Relaxed crystal structures

CeThN2 (R-3m), no spin, relaxed in r2SCAN:
{"group": "R-3m", "cell": {"a": 3.62, "c": 17.673}, "sites": [["Ce", "3a", 0, 0, 0], ["Th", "3b", 0, 0, 0.5], ["N", "6c", 0, 0, 0.2503]]}

PrUN2 (R-3m), relaxed in r2SCAN:
{"group": "R-3m", "cell": {"a": 3.552, "c": 17.571}, "sites": [["Pr", "3a", 0, 0, 0], ["U", "3b", 0, 0, 0.5], ["N", "6c", 0, 0, 0.2351]]}
